Relaxed point defects in NaSn2TlK2O6 (Cm)

Each is one defect in a periodic cell, named by the atoms that it adds and removes. Nearby atoms may have rearranged, and its site needn't be the most stable one. Unless it was free, the lattice is the bulk crystal's, which may come from another functional.

One O vacancy (K10Na5O29Sn10Tl5, charge +2), loosely relaxed in r2SCAN:
59
Lattice="0 -9.8428 0 -7.6374 0 6.4875 -6.5226 -4.9214 -6.3293" pbc="T T T"
Sn -6.565 -11.482 -6.276
Sn -6.558 -8.203 -6.277
O -5.467 -12.962 -5.184
O -5.801 -9.844 -5.22
O -5.472 -6.718 -5.178
Tl -4.775 -4.919 -3.547
K -7.545 -13.134 -3.239
K -4.575 -11.384 -3.22
K -4.577 -8.298 -3.216
K -7.544 -6.557 -3.245
K -10.268 -11.412 -3.142
K -10.268 -8.271 -3.14
Tl -7.404 -9.843 -2.791
Tl -10.243 -4.924 -2.676
O -6.766 -7.998 -1.153
O -6.768 -11.685 -1.142
O -9.271 -9.84 -1.065
O -3.551 -9.84 -1.092
O -3.928 -6.86 -1.09
O -3.926 -2.982 -1.101
O -9.575 -12.968 -1.02
O -12.439 -11.664 -0.968
O -12.438 -8.023 -0.978
O -9.578 -6.719 -1.009
O -12.043 -4.919 -0.99
Na -2.918 -4.921 -0.109
Sn -11.35 -13.093 0.134
Sn -8.546 -11.47 0.112
Na -5.631 -9.84 0.111
Sn -8.539 -8.214 0.114
Sn -2.809 -8.218 0.067
Sn -5.637 -6.799 0.085
Sn -11.357 -6.593 0.133
Sn -5.627 -3.039 0.087
Sn -2.816 -1.622 0.066
Na -11.316 -9.843 0.25
Na -8.546 -4.92 0.391
O -5.201 -4.921 0.652
O -7.731 -9.844 1.135
O -2.034 -9.843 1.133
O -7.422 -6.79 1.147
O -1.815 -6.722 1.136
O -1.814 -3.118 1.125
O -7.419 -3.049 1.137
O -10.286 -11.704 1.245
O -4.579 -8.07 1.249
O -10.286 -7.982 1.239
O -10.699 -4.923 1.348
O -4.58 -1.768 1.257
K -6.592 -8.264 3.199
K -6.592 -1.578 3.197
K -9.455 -6.504 3.316
K -9.453 -3.336 3.318
Tl -9.352 -9.841 3.747
Tl -6.508 -4.922 3.775
O -8.346 -4.919 5.315
O -8.691 -8.017 5.37
O -8.693 -1.822 5.38
Na -7.62 -9.839 6.456

One O vacancy (K10Na5O29Sn10Tl5, charge +1, atomic moments summing to 0.6 μB), loosely relaxed in r2SCAN:
59
Lattice="0 -9.8428 0 -7.6374 0 6.4875 -6.5226 -4.9214 -6.3293" pbc="T T T"
Sn -6.568 -11.482 -6.277
Sn -6.561 -8.201 -6.276
O -5.47 -12.957 -5.188
O -5.788 -9.843 -5.23
O -5.473 -6.721 -5.182
Tl -4.746 -4.917 -3.484
K -7.532 -13.14 -3.21
K -4.589 -11.384 -3.213
K -4.592 -8.296 -3.211
K -7.531 -6.549 -3.214
Tl -7.403 -9.845 -2.717
Tl -10.249 -4.924 -2.677
O -6.77 -11.661 -1.111
O -9.271 -9.842 -1.054
O -3.564 -9.839 -1.114
O -6.769 -8.026 -1.12
O -3.9 -6.814 -1.124
O -3.898 -3.027 -1.132
O -9.591 -12.961 -1.038
O -12.447 -11.673 -0.976
O -12.447 -8.013 -0.986
O -9.595 -6.729 -1.032
O -12.061 -4.919 -0.997
Na -2.87 -4.921 -0.067
Sn -5.655 -6.636 0.045
Sn -5.647 -3.204 0.045
Sn -11.352 -13.094 0.128
Sn -8.533 -11.481 0.118
Na -5.644 -9.84 0.119
Sn -8.526 -8.205 0.117
Sn -2.845 -8.202 0.055
Sn -11.36 -6.592 0.127
Sn -2.851 -1.635 0.054
Na -11.311 -9.842 0.225
Na -8.533 -4.924 0.315
O -4.973 -4.92 1
O -2.08 -9.841 1.123
O -1.807 -6.743 1.139
O -1.806 -3.092 1.131
O -10.292 -11.702 1.239
O -7.753 -9.844 1.161
O -10.29 -7.983 1.231
O -4.624 -8.011 1.178
O -7.448 -6.771 1.168
O -7.445 -3.07 1.161
O -4.626 -1.826 1.184
O -10.676 -4.924 1.309
K -3.744 -6.477 3.135
K -3.743 -3.366 3.134
K -6.574 -8.259 3.165
K -6.573 -1.584 3.164
K -9.45 -6.502 3.303
K -9.447 -3.338 3.306
Tl -9.343 -9.841 3.755
Tl -6.521 -4.923 3.758
O -8.366 -4.918 5.332
O -8.701 -8.019 5.368
O -8.701 -1.819 5.379
Na -7.641 -9.839 6.478

One Na vacancy (K10Na4O30Sn10Tl5, charge -1), loosely relaxed in r2SCAN:
59
Lattice="0 -9.8428 0 -7.6374 0 6.4875 -6.5226 -4.9214 -6.3293" pbc="T T T"
O -5.815 -9.848 -5.26
O -5.472 -12.857 -5.191
O -5.473 -6.838 -5.188
K -7.336 -13.238 -3.325
K -4.49 -11.385 -3.267
K -4.493 -8.307 -3.262
K -7.337 -6.459 -3.327
Tl -7.347 -9.848 -2.696
Tl -4.502 -4.927 -2.688
Tl -10.139 -4.927 -2.612
O -3.574 -9.845 -1.15
O -9.63 -12.939 -1.057
O -6.802 -11.693 -1.099
O -9.28 -9.844 -1.099
O -6.797 -8.004 -1.107
O -1.188 -7.92 -1.146
O -3.972 -6.757 -1.099
O -12.03 -4.923 -1.092
O -6.444 -4.925 -1.118
O -3.97 -3.096 -1.109
O -1.191 -1.931 -1.138
O -12.471 -11.688 -1.028
O -12.468 -8.006 -1.033
O -9.631 -6.755 -1.047
Sn -0.065 -6.587 0.038
Sn -0.062 -3.265 0.037
Sn -11.417 -13.14 0.145
Sn -8.573 -11.494 0.094
Na -5.664 -9.849 0.094
Sn -8.565 -8.199 0.096
Sn -2.886 -8.202 0.077
Sn -11.421 -6.551 0.144
Sn -5.731 -6.569 0.07
Na -8.511 -4.926 0.142
Na -2.832 -4.927 0.088
Sn -5.726 -3.284 0.069
Sn -2.891 -1.65 0.077
Na -11.342 -9.847 0.191
O -7.772 -9.849 1.115
O -2.21 -9.848 1.143
O -4.957 -4.927 1.121
O -10.321 -11.689 1.208
O -10.32 -8.003 1.202
O -4.675 -8.005 1.153
O -7.491 -6.769 1.181
O -1.836 -6.76 1.172
O -10.62 -4.926 1.202
O -7.49 -3.08 1.173
O -1.837 -3.091 1.165
O -4.676 -1.849 1.158
K -6.52 -8.279 3.137
K -3.722 -6.503 3.126
K -3.722 -3.349 3.127
K -6.519 -1.572 3.136
K -9.365 -6.505 3.154
K -9.365 -3.346 3.159
Tl -6.518 -4.924 3.769
Tl -9.171 -9.848 3.978
O -8.403 -4.925 5.338

One Tl vacancy (K10Na5O30Sn10Tl4, charge -1), loosely relaxed in r2SCAN:
59
Lattice="0 -9.8428 0 -7.6374 0 6.4875 -6.5226 -4.9214 -6.3293" pbc="T T T"
Na -6.518 -4.928 -6.3
O -5.496 -12.927 -5.257
O -5.788 -9.844 -5.271
O -5.497 -6.761 -5.251
K -7.229 -13.259 -3.228
K -4.596 -11.463 -3.242
K -4.6 -8.219 -3.235
K -7.232 -6.425 -3.228
Tl -7.365 -9.843 -2.657
Tl -10.138 -4.92 -2.649
O -6.783 -11.663 -1.085
O -9.25 -9.84 -1.058
O -3.601 -9.839 -1.132
O -6.78 -8.02 -1.095
O -3.918 -6.788 -1.105
O -12.077 -4.918 -1.066
O -6.462 -4.917 -1.074
O -3.92 -3.051 -1.114
O -9.611 -12.93 -1.046
O -12.442 -11.667 -1.027
O -12.44 -8.021 -1.039
O -9.613 -6.753 -1.036
Sn -0.049 -6.565 0.012
Sn -5.685 -6.532 0.021
Na -2.875 -4.92 -0.016
Sn -5.678 -3.305 0.023
Sn -0.043 -3.279 0.01
Sn -11.371 -13.12 0.136
Sn -8.535 -11.497 0.13
Na -5.658 -9.84 0.134
Sn -8.528 -8.187 0.129
Sn -2.888 -8.189 0.057
Sn -11.379 -6.565 0.135
Sn -2.898 -1.652 0.056
Na -11.32 -9.843 0.171
Na -8.491 -4.92 0.194
O -2.099 -9.845 1.09
O -1.791 -6.778 1.149
O -4.916 -4.921 1.143
O -1.79 -3.062 1.14
O -10.31 -11.692 1.236
O -7.771 -9.843 1.173
O -10.309 -7.993 1.226
O -4.658 -7.991 1.169
O -7.462 -6.76 1.191
O -10.657 -4.924 1.221
O -7.458 -3.077 1.186
O -4.661 -1.844 1.181
K -3.695 -6.492 3.115
K -3.696 -3.349 3.119
K -6.566 -8.261 3.15
K -6.568 -1.578 3.151
K -9.65 -6.429 3.305
K -9.651 -3.417 3.306
Tl -6.57 -4.922 3.65
Tl -9.361 -9.842 3.762
O -8.744 -8.012 5.332
O -8.415 -4.92 5.325
O -8.75 -1.834 5.339

One Sn vacancy (K10Na5O30Sn9Tl5, charge -4), loosely relaxed in r2SCAN:
59
Lattice="0 -9.8428 0 -7.6374 0 6.4875 -6.5226 -4.9214 -6.3293" pbc="T T T"
Na -6.53 -14.551 -6.297
O -5.441 -6.597 -5.242
O -5.711 -9.466 -5.055
O -5.19 -13.184 -4.974
Tl -7.567 -9.992 -3.798
Tl -4.561 -4.962 -3.501
K -7.388 -13.207 -3.201
K -4.719 -11.351 -3.208
K -7.461 -6.548 -3.092
K -4.673 -8.207 -3.041
Tl -10.235 -4.879 -2.716
O -1.334 -8.25 -1.26
O -12.128 -11.766 -1.155
O -9.472 -13.028 -1.069
O -6.703 -11.711 -1.098
O -6.74 -7.985 -1.06
O -9.556 -6.758 -1.084
O -6.453 -4.944 -1.068
O -3.895 -3.033 -1.1
O -3.677 -9.882 -1.038
O -9.303 -9.836 -0.993
O -12.373 -7.963 -1.001
O -3.924 -6.794 -1.019
O -12.047 -4.952 -1.03
O -1.088 -1.679 -1.02
Na -2.791 -4.982 -0.116
Sn -8.475 -11.479 0.033
Na -5.699 -9.85 0.031
Sn -5.677 -3.318 0.036
Sn -0.011 -3.182 0.011
Sn -11.329 -13.087 0.114
Sn -8.489 -8.24 0.09
Sn -2.874 -8.185 0.125
Sn -11.286 -6.568 0.124
Sn -5.68 -6.564 0.096
Sn -2.906 -1.628 0.106
Na -8.431 -4.931 0.178
Na -11.369 -9.89 0.299
O -4.893 -4.915 1.129
O -10.224 -11.704 1.174
O -7.71 -9.864 1.171
O -2.112 -9.873 1.206
O -4.726 -8.066 1.215
O -10.256 -7.963 1.246
O -7.479 -6.787 1.22
O -10.486 -4.948 1.196
O -7.445 -3.066 1.179
O -1.808 -3.071 1.178
O -4.652 -1.88 1.228
O -2.052 -6.812 1.342
K -6.687 -8.299 3.242
K -3.836 -6.504 3.228
K -3.82 -3.44 3.224
K -9.422 -3.253 3.213
K -6.604 -1.612 3.152
K -9.392 -6.477 3.403
Tl -9.512 -9.891 3.806
Tl -6.587 -5.068 4.006
O -8.446 -4.554 5.229

One Sn vacancy (K10Na5O30Sn9Tl5, charge -3, atomic moments summing to 0.8 μB), relaxed in r2SCAN:
59
Lattice="0 -9.8428 0 -7.6374 0 6.4875 -6.5226 -4.9214 -6.3293" pbc="T T T"
Na -6.525 -14.528 -6.281
O -5.449 -6.606 -5.235
O -5.195 -13.17 -4.956
O -5.722 -9.459 -5.003
Tl -7.562 -10.035 -3.958
Tl -4.565 -4.957 -3.494
K -7.4 -13.236 -3.174
K -4.7 -11.36 -3.168
K -7.462 -6.538 -3.085
K -4.67 -8.192 -3.017
Tl -10.238 -4.902 -2.683
O -1.344 -8.215 -1.217
O -9.49 -13.034 -1.063
O -12.138 -11.753 -1.126
O -6.706 -11.707 -1.129
O -9.25 -9.842 -1.071
O -6.726 -7.994 -1.08
O -9.559 -6.762 -1.084
O -6.456 -4.944 -1.064
O -3.888 -3.029 -1.088
O -3.678 -9.884 -1.044
O -12.379 -7.98 -0.978
O -3.917 -6.792 -1.006
O -12.047 -4.953 -1.013
O -1.108 -1.663 -0.998
Na -2.829 -4.957 -0.177
Sn -8.47 -11.486 0.019
Na -5.712 -9.858 0.019
Sn -5.68 -3.32 0.029
Sn -0.011 -3.142 0.003
Sn -11.333 -13.08 0.13
Sn -8.475 -8.243 0.068
Sn -2.899 -8.201 0.122
Sn -11.283 -6.571 0.128
Sn -5.687 -6.558 0.092
Sn -2.921 -1.625 0.122
Na -8.424 -4.933 0.188
Na -11.345 -9.894 0.288
O -7.719 -9.868 1.148
O -4.886 -4.916 1.124
O -10.21 -11.694 1.176
O -2.126 -9.857 1.206
O -4.71 -8.065 1.213
O -10.254 -7.985 1.225
O -7.474 -6.798 1.21
O -10.484 -4.956 1.209
O -7.438 -3.062 1.163
O -1.794 -3.099 1.204
O -4.66 -1.877 1.227
O -2.056 -6.767 1.35
K -6.597 -1.617 3.14
K -6.65 -8.309 3.217
K -3.859 -6.523 3.246
K -3.841 -3.444 3.221
K -9.409 -3.252 3.21
K -9.385 -6.494 3.375
Tl -9.482 -9.87 3.823
Tl -6.609 -5.09 4.023
O -8.45 -4.536 5.271

One interstitial O atom (K10Na5O31Sn10Tl5, charge -2), loosely relaxed in r2SCAN:
61
Lattice="0 -9.8428 0 -7.6374 0 6.4875 -6.5226 -4.9214 -6.3293" pbc="T T T"
O -5.798 -9.833 -5.272
O -5.523 -12.934 -5.215
O -5.532 -6.744 -5.236
K -7.451 -13.217 -3.293
K -4.597 -8.278 -3.269
K -4.725 -11.395 -3.216
K -7.383 -6.55 -3.215
K -10.27 -8.256 -3.122
Tl -4.59 -4.855 -2.757
Tl -10.126 -5.048 -2.568
Tl -7.403 -9.729 -2.461
O -6.768 -11.764 -1.185
O -6.4 -4.9 -1.153
O -9.643 -13.001 -1.129
O -9.294 -9.904 -1.067
O -3.652 -9.805 -1.058
O -12.482 -7.981 -1.076
O -3.947 -6.714 -1.148
O -12.093 -4.934 -1.054
O -3.929 -3.077 -1.141
O -12.452 -11.662 -0.969
O -1.122 -7.987 -1.045
O -6.803 -8.02 -0.908
O -9.575 -6.754 -0.931
Sn -8.55 -11.568 0.011
Sn -2.852 -8.2 0.043
Sn -0.071 -6.555 0.037
Sn -0.057 -3.272 0.012
Sn -2.852 -1.613 0.016
Sn -11.415 -13.15 0.146
Na -11.342 -9.868 0.094
Na -5.603 -9.821 0.149
Sn -11.397 -6.583 0.129
Sn -5.667 -6.521 0.064
Na -8.501 -4.937 0.145
Na -2.813 -4.885 0.084
Sn -5.691 -3.271 0.064
Sn -8.484 -8.197 0.576
O -7.639 -10.085 1.012
O -10.305 -11.752 1.144
O -2.084 -9.849 1.126
O -4.872 -4.875 1.115
O -7.473 -3.135 1.139
O -1.832 -3.066 1.138
O -4.634 -1.847 1.147
O -10.513 -8.064 1.178
O -4.582 -7.947 1.151
O -1.831 -6.713 1.171
O -7.342 -6.51 1.195
O -10.63 -4.927 1.195
O -8.413 -8.328 2.635
K -3.64 -6.438 3.083
K -6.613 -1.506 3.131
K -6.153 -8.199 3.221
K -9.403 -3.346 3.188
Tl -9.533 -10.013 3.312
K -9.558 -6.4 3.385
Tl -6.562 -4.969 3.625
O -8.411 -4.908 5.322
O -8.723 -1.857 5.366
Na -7.677 -9.844 6.422

One interstitial O atom (K10Na5O31Sn10Tl5, charge -1, atomic moments summing to 0.8 μB), loosely relaxed in r2SCAN:
61
Lattice="0 -9.8428 0 -7.6374 0 6.4875 -6.5226 -4.9214 -6.3293" pbc="T T T"
Na -6.54 -4.92 -6.296
O -5.809 -9.837 -5.283
O -5.55 -6.753 -5.251
O -5.535 -12.925 -5.211
K -7.447 -13.198 -3.287
K -4.599 -11.362 -3.285
K -4.592 -8.271 -3.304
K -7.384 -6.566 -3.224
K -10.254 -8.262 -3.138
Tl -4.614 -4.842 -2.748
Tl -7.375 -9.779 -2.493
Tl -10.094 -5.037 -2.527
O -6.779 -11.764 -1.164
O -3.959 -6.736 -1.152
O -9.658 -12.972 -1.083
O -3.607 -9.819 -1.148
O -12.499 -7.979 -1.087
O -1.138 -8.035 -1.077
O -6.435 -4.92 -1.138
O -3.942 -3.071 -1.146
O -12.462 -11.675 -0.971
O -9.283 -9.87 -1.047
O -12.089 -4.933 -1.046
O -6.813 -8.032 -0.949
O -9.58 -6.775 -0.933
Sn -2.872 -8.192 0.043
Sn -0.07 -6.558 0.022
Sn -0.055 -3.281 -0.009
Sn -2.878 -1.628 0.032
Sn -8.553 -11.554 0.051
Na -11.353 -9.873 0.097
Na -5.612 -9.838 0.111
Sn -11.408 -6.584 0.131
Sn -5.697 -6.544 0.057
Na -2.836 -4.901 0.062
Sn -5.714 -3.288 0.06
Sn -11.413 -13.139 0.169
Na -8.506 -4.95 0.18
Sn -8.537 -8.247 0.463
O -7.64 -10.06 1.029
O -2.122 -9.848 1.107
O -4.6 -7.972 1.133
O -1.832 -6.727 1.132
O -4.899 -4.9 1.107
O -1.829 -3.073 1.099
O -4.643 -1.854 1.136
O -10.312 -11.72 1.198
O -10.514 -8.067 1.175
O -7.39 -6.607 1.205
O -10.642 -4.926 1.207
O -7.482 -3.139 1.158
O -8.404 -8.289 2.608
K -3.628 -6.443 3.08
K -6.55 -1.52 3.088
K -6.118 -8.221 3.213
K -9.382 -3.304 3.187
K -9.581 -6.348 3.342
Tl -6.552 -4.974 3.621
Tl -9.328 -9.811 3.714
O -8.417 -4.914 5.306
O -8.756 -1.812 5.339

One interstitial K atom (K11Na5O30Sn10Tl5, charge +1), loosely relaxed in r2SCAN:
61
Lattice="0 -9.8428 0 -7.6374 0 6.4875 -6.5226 -4.9214 -6.3293" pbc="T T T"
O -5.767 -9.843 -5.274
Na -6.175 -4.921 -4.924
Tl -7.502 -9.843 -3.472
K -4.675 -11.45 -3.09
K -4.676 -8.237 -3.081
K -7.512 -13.13 -3.035
K -7.51 -6.553 -3.04
Tl -10.211 -4.92 -2.903
Tl -4.531 -4.92 -2.501
O -1.272 -7.703 -1.214
O -11.906 -4.92 -1.202
O -1.267 -2.132 -1.209
O -9.554 -12.929 -1.136
O -12.427 -11.694 -1.134
O -6.667 -11.682 -1.081
O -9.228 -9.842 -1.127
O -12.427 -7.988 -1.133
O -6.671 -7.999 -1.083
O -9.554 -6.751 -1.131
O -6.421 -4.918 -1.061
O -3.567 -9.842 -1.049
O -3.966 -6.68 -1.027
O -3.964 -3.159 -1.029
Sn -8.46 -11.481 -0.067
Sn -8.463 -8.201 -0.067
Sn -11.317 -13.105 0.026
Na -11.363 -9.84 -0.028
Na -5.644 -9.837 0.003
Sn -2.853 -8.195 0.045
Sn -11.314 -6.578 0.028
Sn -2.849 -1.645 0.047
Sn -5.709 -6.565 0.14
Na -8.505 -4.916 0.094
Na -2.813 -4.923 0.095
Sn -5.71 -3.271 0.14
O -10.25 -11.618 1.098
O -7.784 -9.84 1.141
O -1.907 -9.84 1.053
O -10.25 -8.066 1.097
O -10.637 -4.919 1.12
O -13.057 -12.837 1.161
O -4.603 -8.012 1.197
O -13.053 -6.852 1.168
O -7.512 -6.775 1.16
O -1.746 -6.744 1.215
O -4.959 -4.918 1.204
O -7.513 -3.063 1.159
O -1.748 -3.099 1.214
O -4.6 -1.828 1.202
Tl -9.637 -9.841 2.638
K -6.567 -1.589 3.048
K -6.568 -8.252 3.051
K -9.47 -6.467 3.087
K -9.472 -3.372 3.095
K -3.805 -6.467 3.172
K -3.807 -3.374 3.18
Tl -6.627 -4.919 3.571
O -8.384 -4.919 5.324
K -7.832 -9.838 5.374
Sn -7.666 -6.546 6.428
Sn -7.668 -3.295 6.431

One interstitial Na atom (K10Na6O30Sn10Tl5, charge +1), loosely relaxed in r2SCAN:
61
Lattice="0 -9.8428 0 -7.6374 0 6.4875 -6.5226 -4.9214 -6.3293" pbc="T T T"
Sn -6.522 -11.477 -6.21
Sn -6.527 -8.208 -6.211
Na -6.505 -4.926 -6.173
O -5.449 -12.942 -5.064
O -5.657 -9.841 -5.143
O -5.447 -6.745 -5.062
Tl -4.673 -4.92 -3.341
K -7.497 -13.208 -3.095
K -7.495 -6.479 -3.103
K -4.666 -11.431 -3.022
K -4.667 -8.253 -3.017
Tl -7.47 -9.842 -2.731
Tl -10.294 -4.921 -2.627
Na -11.68 -9.838 -1.078
O -6.771 -8.033 -1.052
O -6.403 -4.922 -1.059
O -9.591 -12.928 -1.01
O -6.77 -11.651 -1.048
O -9.372 -9.844 -0.965
O -3.568 -9.842 -1.017
O -1.08 -8.062 -0.988
O -9.59 -6.756 -1.009
O -3.847 -6.772 -1.044
O -3.849 -3.069 -1.048
O -1.081 -1.779 -0.987
O -12.454 -11.81 -0.91
O -12.46 -7.868 -0.916
O -12.073 -4.921 -0.917
Sn -5.629 -6.574 -0.003
Sn -5.632 -3.269 -0.003
Na -8.52 -4.921 0.075
Na -2.812 -4.923 0.078
Sn -11.345 -13.129 0.217
Sn -8.52 -11.499 0.154
Na -5.662 -9.841 0.188
Sn -8.524 -8.187 0.153
Sn -2.855 -8.198 0.179
Sn -11.342 -6.557 0.216
Sn -2.853 -1.643 0.178
O -7.783 -9.842 1.201
O -4.662 -7.984 1.209
O -1.77 -6.755 1.25
O -7.398 -6.702 1.191
O -4.94 -4.921 1.191
O -7.397 -3.142 1.189
O -1.774 -3.089 1.245
O -4.66 -1.857 1.209
Na -11.029 -9.848 1.262
O -2.112 -9.842 1.251
O -10.206 -7.874 1.346
O -10.576 -4.922 1.313
O -10.201 -11.818 1.351
Tl -6.766 -4.919 2.693
K -3.743 -6.531 3.143
K -3.745 -3.311 3.147
K -6.611 -8.257 3.242
K -6.611 -1.58 3.234
K -9.469 -6.496 3.494
K -9.47 -3.349 3.503
Tl -9.342 -9.841 3.967
O -8.351 -4.923 5.503

One interstitial Tl atom (K10Na5O30Sn10Tl6, charge +3), loosely relaxed in r2SCAN:
61
Lattice="0 -9.8428 0 -7.6374 0 6.4875 -6.5226 -4.9214 -6.3293" pbc="T T T"
O -5.754 -9.836 -5.294
Na -5.869 -4.916 -4.36
K -4.661 -11.517 -3.225
K -4.661 -8.156 -3.219
K -7.622 -13.114 -3.008
K -7.622 -6.558 -3.013
Tl -7.347 -9.835 -2.766
Tl -4.207 -4.915 -2.323
O -12.197 -4.917 -1.227
O -6.315 -4.914 -1.155
O -9.59 -12.904 -1.149
O -12.438 -11.644 -1.104
O -6.709 -11.637 -1.071
O -9.208 -9.836 -1.135
O -12.438 -8.027 -1.108
O -6.709 -8.036 -1.074
O -9.587 -6.766 -1.145
O -3.567 -9.836 -1.004
O -3.926 -6.75 -0.989
O -3.928 -3.075 -0.994
Sn -11.335 -13.085 -0.021
Sn -8.517 -11.491 0.001
Na -11.35 -9.834 0.018
Sn -8.519 -8.181 0.002
Sn -2.857 -8.199 0.046
Sn -11.33 -6.587 -0.02
Na -8.525 -4.915 0.006
Sn -2.855 -1.63 0.046
Na -5.663 -9.837 0.072
Sn -5.713 -6.566 0.129
Sn -5.715 -3.261 0.13
Na -2.768 -4.919 0.317
O -13.162 -12.995 1.042
O -13.159 -6.68 1.043
O -10.681 -4.913 1.015
O -10.303 -11.642 1.132
O -1.801 -9.836 1.051
O -10.303 -8.03 1.132
O -1.746 -6.817 1.115
O -7.511 -6.741 1.126
O -7.514 -3.088 1.124
O -1.749 -3.015 1.112
O -7.836 -9.835 1.171
O -4.608 -8.04 1.226
O -4.96 -4.913 1.172
O -4.608 -1.788 1.23
Tl -9.631 -9.835 2.783
Tl -3.855 -9.836 3.083
K -6.655 -8.208 3.096
K -9.373 -6.475 3.054
K -3.771 -6.436 3.141
K -9.375 -3.351 3.061
K -3.774 -3.391 3.148
K -6.655 -1.621 3.092
Tl -6.58 -4.913 3.596
O -8.727 -7.977 5.245
O -8.461 -4.914 5.314
O -8.725 -1.849 5.251
Tl -7.754 -9.834 5.871
Sn -7.666 -6.51 6.453
Sn -7.669 -3.319 6.454

One interstitial Tl atom (K10Na5O30Sn10Tl6, charge +1), loosely relaxed in r2SCAN:
61
Lattice="0 -9.8428 0 -7.6374 0 6.4875 -6.5226 -4.9214 -6.3293" pbc="T T T"
Sn -6.553 -11.466 -6.254
Sn -6.554 -8.222 -6.253
Na -6.345 -4.922 -5.518
O -5.421 -12.828 -5.187
O -5.739 -9.844 -5.203
O -5.42 -6.858 -5.186
Tl -7.53 -9.84 -3.296
K -7.491 -13.205 -3.12
K -7.491 -6.477 -3.126
K -4.756 -11.444 -3.011
K -4.758 -8.241 -3.007
Tl -10.304 -4.919 -2.808
Tl -4.493 -4.92 -2.662
O -9.625 -12.963 -1.192
O -9.281 -9.843 -1.191
O -6.707 -8.005 -1.154
O -9.625 -6.723 -1.189
O -6.409 -4.92 -1.153
O -12.495 -11.695 -1.067
O -6.706 -11.678 -1.149
O -12.496 -7.995 -1.069
O -3.928 -6.698 -1.055
O -3.927 -3.144 -1.059
O -3.544 -9.843 -1.032
O -1.2 -7.844 -1.019
O -12.18 -4.925 -1.027
O -1.196 -1.997 -1.014
Sn -8.495 -11.502 -0.121
Na -11.397 -9.844 -0.103
Sn -8.496 -8.181 -0.123
Na -5.685 -9.841 -0.005
Sn -11.384 -13.129 0.063
Sn -2.899 -8.199 0.107
Sn -11.384 -6.556 0.061
Sn -5.72 -6.544 0.054
Na -8.528 -4.923 0.069
Na -2.84 -4.923 0.091
Sn -5.721 -3.296 0.054
Sn -2.897 -1.644 0.109
O -10.258 -11.681 1.023
O -10.257 -8 1.023
O -7.887 -9.841 1.088
O -4.663 -7.998 1.142
O -7.529 -6.758 1.067
O -10.609 -4.919 1.121
O -7.531 -3.082 1.067
O -4.661 -1.844 1.147
O -2.058 -9.842 1.183
O -4.997 -4.92 1.154
O -1.799 -6.725 1.261
O -1.8 -3.119 1.258
Tl -9.962 -9.838 2.407
K -6.451 -8.134 2.925
K -6.447 -1.713 2.925
K -3.831 -6.466 3.12
K -3.832 -3.377 3.127
K -9.431 -6.567 3.151
K -9.431 -3.273 3.151
Tl -6.662 -4.922 3.696
Tl -8.169 -9.845 4.596
O -8.399 -4.922 5.409

One interstitial Tl atom (K10Na5O30Sn10Tl6, charge +2, atomic moments summing to 0.9 μB), loosely relaxed in r2SCAN:
61
Lattice="0 -9.8428 0 -7.6374 0 6.4875 -6.5226 -4.9214 -6.3293" pbc="T T T"
Sn -6.548 -11.433 -6.304
O -5.742 -9.834 -5.244
Na -6.006 -4.913 -4.728
K -4.614 -11.469 -3.151
K -4.615 -8.202 -3.154
K -7.545 -13.135 -3.027
K -7.545 -6.536 -3.033
Tl -7.359 -9.834 -2.854
Tl -4.418 -4.915 -2.422
O -12.046 -4.917 -1.223
O -9.581 -12.907 -1.141
O -12.44 -11.655 -1.1
O -6.691 -11.646 -1.078
O -9.204 -9.836 -1.144
O -12.44 -8.016 -1.104
O -6.692 -8.027 -1.082
O -9.578 -6.764 -1.137
O -6.384 -4.915 -1.088
O -3.562 -9.836 -0.999
O -3.947 -6.706 -0.99
O -3.95 -3.12 -0.993
Sn -11.342 -13.088 0.004
Sn -8.494 -11.495 -0.027
Na -11.357 -9.835 0.02
Sn -8.497 -8.179 -0.025
Sn -11.338 -6.583 0.003
Na -8.53 -4.916 0.021
Sn -0.028 -3.316 0.025
Na -5.653 -9.837 0.063
Sn -2.863 -8.181 0.073
Sn -5.712 -6.558 0.145
Sn -5.715 -3.272 0.146
Sn -2.861 -1.648 0.073
Na -2.788 -4.912 0.23
O -1.827 -9.835 1.037
O -10.258 -11.623 1.122
O -7.806 -9.836 1.147
O -10.261 -8.05 1.122
O -7.514 -6.751 1.134
O -10.672 -4.913 1.066
O -7.517 -3.08 1.133
O -13.059 -12.836 1.174
O -4.619 -8.031 1.227
O -13.06 -6.833 1.169
O -1.764 -6.794 1.187
O -4.964 -4.914 1.202
O -1.766 -3.034 1.186
O -4.617 -1.799 1.23
Tl -9.604 -9.834 2.686
K -6.597 -8.188 3.073
K -9.42 -6.448 3.07
K -3.77 -6.438 3.145
K -9.423 -3.383 3.073
K -6.596 -1.642 3.066
Tl -3.786 -9.834 3.207
K -3.773 -3.389 3.153
Tl -6.603 -4.915 3.657
O -8.832 -7.796 5.271
O -8.834 -2.034 5.271
O -8.423 -4.915 5.37
Tl -7.911 -9.839 5.456
